Relaxed point defects in HfZr4N (C2/c)

Each is one defect in a periodic cell, named by the atoms that it adds and removes. Nearby atoms may have rearranged, and its site needn't be the most stable one. Unless it was free, the lattice is the bulk crystal's, which may come from another functional.

Cu in place of one Hf atom (CuHf7N8Zr32), relaxed in r2SCAN:
48
Lattice="2.961 5.7369 -7.659 2.961 -5.7369 -7.659 -4.9701 0 -15.3756" pbc="T T T"
Zr 1.209 -0.862 -25.715
Zr -0.855 -1.848 -23.357
Zr -0.804 3.862 -23.432
N -1.985 0.059 -23.028
N -2.011 5.729 -23.025
Zr 2.19 -0.982 -22.624
Zr -0.303 0.851 -21.859
Zr 0.231 -2.006 -20.353
Zr 0.227 3.712 -20.333
Zr -2.307 -3.862 -19.631
Zr 3.203 -0.982 -19.558
Zr -2.282 1.854 -19.587
N 1.963 -2.849 -19.181
Zr 0.761 0.989 -18.77
Zr -1.765 -0.841 -18.132
Hf 1.217 -2.028 -17.272
Hf -4.237 0.856 -17.253
Hf 1.215 3.709 -17.251
Zr -1.272 -3.715 -16.525
Zr 4.184 -0.862 -16.467
Zr -1.267 2.03 -16.504
Zr 1.68 1.008 -15.713
N 0.465 -2.87 -15.357
N 0.47 2.888 -15.342
Zr -0.724 -0.98 -14.981
Zr 2.205 -2.025 -14.191
Zr -3.226 0.837 -14.195
Zr 2.201 3.731 -14.17
Hf -0.264 -3.697 -13.432
Hf 5.182 -0.854 -13.403
Hf -0.264 2.05 -13.432
Zr 2.697 0.837 -12.669
Zr 0.195 -0.98 -11.883
N -0.994 -2.87 -11.508
N 4.443 -0.008 -11.498
Zr -2.208 1.008 -11.151
Zr 3.287 3.889 -11.166
Zr 3.236 -1.875 -11.092
Zr 0.738 2.03 -10.361
Zr 0.743 -3.715 -10.339
Hf 3.708 0.856 -9.611
Zr 1.236 -0.841 -8.732
Zr -1.29 0.989 -8.094
Zr 1.754 1.854 -7.277
Zr 1.779 -3.862 -7.233
Cu 2.221 -1.12 -5.744
Zr -0.226 0.851 -5.005
N 1.457 0.059 -3.836

Cu in place of one Zr atom (CuHf8N8Zr31), relaxed in r2SCAN:
48
Lattice="2.961 5.7369 -7.659 2.961 -5.7369 -7.659 -4.9701 0 -15.3756" pbc="T T T"
N -0.52 -0.009 -26.875
Zr 1.212 -0.862 -25.72
Hf -1.262 0.81 -24.951
Zr -0.82 -1.906 -23.409
Zr -0.857 3.859 -23.44
N -2.005 -0.023 -23.032
Zr 2.239 -0.978 -22.616
Zr -0.282 0.871 -21.898
Hf -2.737 -0.846 -21.113
Zr 0.265 -1.979 -20.297
Zr 0.212 3.747 -20.345
Zr -2.286 -3.864 -19.613
Zr -2.301 1.876 -19.584
Zr 3.206 -0.911 -19.49
N 1.941 2.875 -19.185
N 2.019 -2.811 -19.111
Zr 0.699 1.014 -18.82
Zr -1.792 -0.857 -18.014
Hf 1.214 3.684 -17.255
Hf 1.257 -1.997 -17.209
Zr -1.245 -3.71 -16.52
Cu 4.2 -0.935 -16.51
Zr -1.269 2.015 -16.487
Zr 1.667 0.962 -15.734
N 0.486 -2.882 -15.349
N 0.479 2.865 -15.333
Zr -0.684 -0.976 -14.965
Zr 2.216 -1.962 -14.245
Zr -3.233 0.886 -14.204
Zr 2.215 3.725 -14.183
Hf -0.261 -3.693 -13.436
Hf 5.161 -0.824 -13.432
Hf -0.237 2.076 -13.389
Zr 2.697 0.866 -12.615
Zr 0.192 -0.987 -11.887
Zr 3.228 -1.898 -11.134
Zr -2.175 1.025 -11.12
Zr 3.257 3.866 -11.115
Zr 0.689 -3.775 -10.398
Zr 0.767 2.02 -10.287
Zr 1.241 -0.888 -8.827
Zr -1.294 0.977 -8.079
N 2.931 5.696 -7.698
Zr 1.715 -3.94 -7.29
Zr 1.759 1.845 -7.305
Zr -0.229 0.88 -5.024
N 1.47 0.008 -3.839
Hf 0.659 0.803 -1.922

Cu in place of one N atom (CuHf8N7Zr32), relaxed in r2SCAN:
48
Lattice="2.961 5.7369 -7.659 2.961 -5.7369 -7.659 -4.9701 0 -15.3756" pbc="T T T"
Hf 0.176 -1.142 -28.659
N -0.499 -0.034 -26.897
Zr 1.216 -0.934 -25.72
Hf -1.203 0.818 -24.971
Zr -0.913 -1.964 -23.376
Zr -0.747 3.808 -23.438
N -1.976 0.022 -23.066
Zr 2.161 -1.017 -22.667
Zr -0.27 0.859 -21.901
Zr 0.235 -2.01 -20.313
Zr 0.236 3.687 -20.311
Zr -2.245 -3.94 -19.748
Zr -2.215 1.841 -19.571
Zr 3.182 -0.967 -19.522
N -3.468 -0.039 -19.25
Zr 0.78 0.962 -18.783
Zr -1.723 -0.916 -18.081
Hf -4.152 0.85 -17.411
Hf 1.253 -2.034 -17.253
Hf 1.249 3.673 -17.237
Zr -1.23 -3.743 -16.558
Zr 4.171 -0.932 -16.477
Zr -1.247 1.944 -16.496
Zr 1.664 0.98 -15.718
N 0.478 -2.898 -15.359
N 0.448 2.849 -15.327
Zr -0.703 -1.044 -14.999
Zr 2.187 -2.023 -14.172
Zr 2.062 3.851 -14.136
Zr -2.9 0.826 -14.043
Hf -0.259 -3.745 -13.44
Hf -0.236 2.04 -13.382
Zr 2.731 0.821 -12.647
Zr 0.171 -0.993 -11.936
N -0.984 -2.89 -11.516
N -0.971 2.888 -11.487
Zr 3.224 -1.906 -11.077
Zr -2.143 0.997 -11.091
Zr 3.274 3.834 -11.136
Zr 0.751 -3.766 -10.402
Zr 0.796 2.031 -10.372
Zr 1.228 -0.754 -8.852
Zr -1.283 0.987 -8.066
Cu 2.823 -5.163 -7.337
Zr 1.283 -3.341 -7.333
Zr 1.795 1.905 -7.336
Hf 2.21 -0.796 -5.795
Zr -0.222 0.923 -4.985
